Relaxed point defects in Zr2TiN (Immm)

Each is one defect in a periodic cell, named by the atoms that it adds and removes. Nearby atoms may have rearranged, and its site needn't be the most stable one. Unless it was free, the lattice is the bulk crystal's, which may come from another functional.

Sb in place of one Zr atom (N15SbTi15Zr29), relaxed in r2SCAN:
60
Lattice="0 0 -9.9653 -8.3156 -6.1255 4.9826 -8.3156 6.1255 -4.9826" pbc="T T T"
Zr -8.316 1.933 -11.49
Zr -11.61 2.078 -11.473
Zr -5.022 2.078 -11.473
N -13.292 2.047 -9.953
N -3.339 2.047 -9.953
Ti -9.907 4.127 -10.034
Ti -6.724 4.127 -10.034
Ti -10 0 -9.925
Ti -6.632 0 -9.925
N -9.97 2.052 -9.95
N -6.661 2.052 -9.95
Zr -11.636 2.07 -8.428
Zr -8.316 2.075 -8.442
Zr -4.996 2.07 -8.428
Sb 0 0 -7.075
Zr -9.99 -4.084 -6.489
Zr -6.641 -4.084 -6.489
Zr -13.359 0 -6.469
Zr -9.969 0 -6.519
Zr -6.662 0 -6.519
Zr -3.273 0 -6.469
Zr -9.99 4.084 -6.489
Zr -6.641 4.084 -6.489
N -8.316 -4.078 -4.991
Ti -11.632 -2.037 -5
Ti -8.316 -2.047 -4.986
Ti -5 -2.037 -5
N -11.635 0 -4.991
N -8.316 0 -5.005
N -4.997 0 -4.991
Ti -11.632 2.037 -5
Ti -8.316 2.047 -4.986
Ti -5 2.037 -5
N -8.316 4.078 -4.991
N -14.837 0 -4.74
N -1.794 0 -4.74
Zr -9.959 0 -3.467
Zr -6.672 0 -3.467
Zr 0 0 -3.478
Zr -10 -4.095 -3.448
Zr -6.631 -4.095 -3.448
Zr -13.213 0 -3.398
Zr -3.419 0 -3.398
Zr -10 4.095 -3.448
Zr -6.631 4.095 -3.448
Zr -11.61 -2.078 -1.508
Zr -5.022 -2.078 -1.508
Zr -8.316 -1.933 -1.525
Ti -9.907 -4.127 -0.068
Ti -6.724 -4.127 -0.068
N -9.97 -2.052 0.016
N -6.661 -2.052 0.016
N -13.292 -2.047 0.012
N -3.339 -2.047 0.012
Ti -13.271 0 -0.01
Ti -3.36 0 -0.01
Ti 0 0 -0.05
Zr -11.636 -2.07 1.538
Zr -8.316 -2.075 1.523
Zr -4.996 -2.07 1.538

Sb in place of one Ti atom (N15SbTi14Zr30), relaxed in r2SCAN:
60
Lattice="0 0 -9.9653 -8.3156 -6.1255 4.9826 -8.3156 6.1255 -4.9826" pbc="T T T"
Zr -11.644 2.038 -11.488
Zr -8.311 2.025 -11.486
Zr -4.979 2.038 -11.488
Ti -13.337 0.002 -9.964
Ti -9.983 0.002 -9.964
Ti -6.64 0.002 -9.964
Ti -3.286 0.002 -9.964
N -13.302 2.048 -9.964
N -9.98 2.041 -9.964
N -6.643 2.041 -9.964
N -3.321 2.048 -9.964
Ti -9.964 4.082 -9.964
Ti -6.659 4.082 -9.964
Zr -11.644 2.038 -8.44
Zr -8.311 2.025 -8.441
Zr -4.978 2.038 -8.44
Zr -9.986 -4.03 -6.516
Zr -6.637 -4.03 -6.515
Zr -13.319 0.002 -6.504
Zr -9.99 0.002 -6.512
Zr -6.633 0.002 -6.512
Zr -3.303 0.002 -6.503
Zr -9.986 4.034 -6.516
Zr -6.637 4.034 -6.516
Sb -8.311 -6.123 -4.981
N -8.311 -3.908 -4.981
Ti -11.651 -2.035 -4.981
Ti -8.311 -1.968 -4.981
Ti -4.972 -2.035 -4.981
N -14.998 0.002 -4.981
N -11.653 0.002 -4.981
N -8.311 0.003 -4.981
N -4.969 0.002 -4.981
N -1.625 0.002 -4.981
Ti -11.651 2.04 -4.981
Ti -8.312 1.973 -4.981
Ti -4.972 2.04 -4.981
N -8.311 3.914 -4.981
Zr -13.319 0.002 -3.459
Zr -9.99 0.002 -3.45
Zr -6.633 0.002 -3.45
Zr -3.303 0.002 -3.459
Zr -9.986 -4.03 -3.447
Zr -6.637 -4.03 -3.447
Zr -9.986 4.035 -3.447
Zr -6.637 4.034 -3.447
Zr -8.311 -6.123 -1.566
Zr -11.644 -2.034 -1.523
Zr -8.311 -2.02 -1.521
Zr -4.979 -2.034 -1.523
Ti -9.964 -4.078 0.001
Ti -6.659 -4.078 0.002
N -13.302 -2.044 0.001
N -9.98 -2.037 0.001
N -6.643 -2.037 0.002
N -3.321 -2.044 0.001
Zr -11.644 -2.034 1.526
Zr -8.311 -2.021 1.524
Zr -4.979 -2.034 1.526
Zr -8.311 -6.123 1.569

Sb in place of one N atom (N14SbTi15Zr30), relaxed in r2SCAN:
60
Lattice="0 0 -9.9653 -8.3156 -6.1255 4.9826 -8.3156 6.1255 -4.9826" pbc="T T T"
Zr -8.356 2.015 -11.529
Zr -4.941 2.016 -11.529
Zr -11.65 2.212 -11.449
Ti -6.649 3.903 -10.166
N -9.985 2.033 -9.96
N -6.648 1.966 -10.024
N -3.312 2.033 -9.961
N -13.341 2.051 -9.962
Ti -10.042 4.083 -9.941
Zr -8.32 1.993 -8.493
Zr -4.977 1.994 -8.493
Zr -11.663 2.018 -8.435
Zr -6.648 0.002 -6.568
Zr -6.648 4.221 -6.589
Zr -9.963 -3.914 -6.467
Zr -13.236 0.002 -6.464
Zr -9.914 0.001 -6.548
Zr -3.383 0.001 -6.548
Zr -0.06 0.002 -6.464
Zr -9.962 3.92 -6.468
N -8.26 0.002 -5.062
N -5.037 0.002 -5.062
N -8.272 -4.074 -4.979
Ti -8.235 -2.055 -5.018
Ti -5.062 -2.055 -5.017
Ti -11.569 -2.043 -4.958
N -11.475 0.002 -5.034
N -1.822 0.002 -5.034
Ti -11.569 2.048 -4.961
Ti -8.235 2.06 -5.019
Ti -5.061 2.06 -5.019
N -8.271 4.079 -4.98
Sb -14.964 0.002 -3.996
Zr -9.95 -4.107 -3.453
Zr -9.776 0.002 -3.48
Zr -6.648 0.003 -3.502
Zr -3.521 0.003 -3.48
Zr -9.949 4.111 -3.453
Zr -6.648 -4.145 -3.428
Zr -6.648 4.15 -3.428
Zr -12.559 0.005 -3.12
Zr -0.737 0.005 -3.121
Zr -8.356 -2.011 -1.564
Zr -4.94 -2.011 -1.564
Zr -11.65 -2.206 -1.485
Ti -6.648 -3.899 -0.201
N -6.648 -1.962 -0.059
Ti -10.067 0.002 -0.125
Ti -6.648 0.002 -0.077
Ti -3.23 0.002 -0.125
Ti -10.044 -4.078 0.022
N -13.341 -2.047 0.003
N -9.986 -2.029 0.004
N -3.311 -2.029 0.004
Ti -13.252 0.002 -0.006
Ti -0.044 0.002 -0.006
Zr -11.663 -2.015 1.529
Zr -8.32 -1.99 1.472
Zr -4.976 -1.99 1.472
Zr -6.648 -4.215 3.377
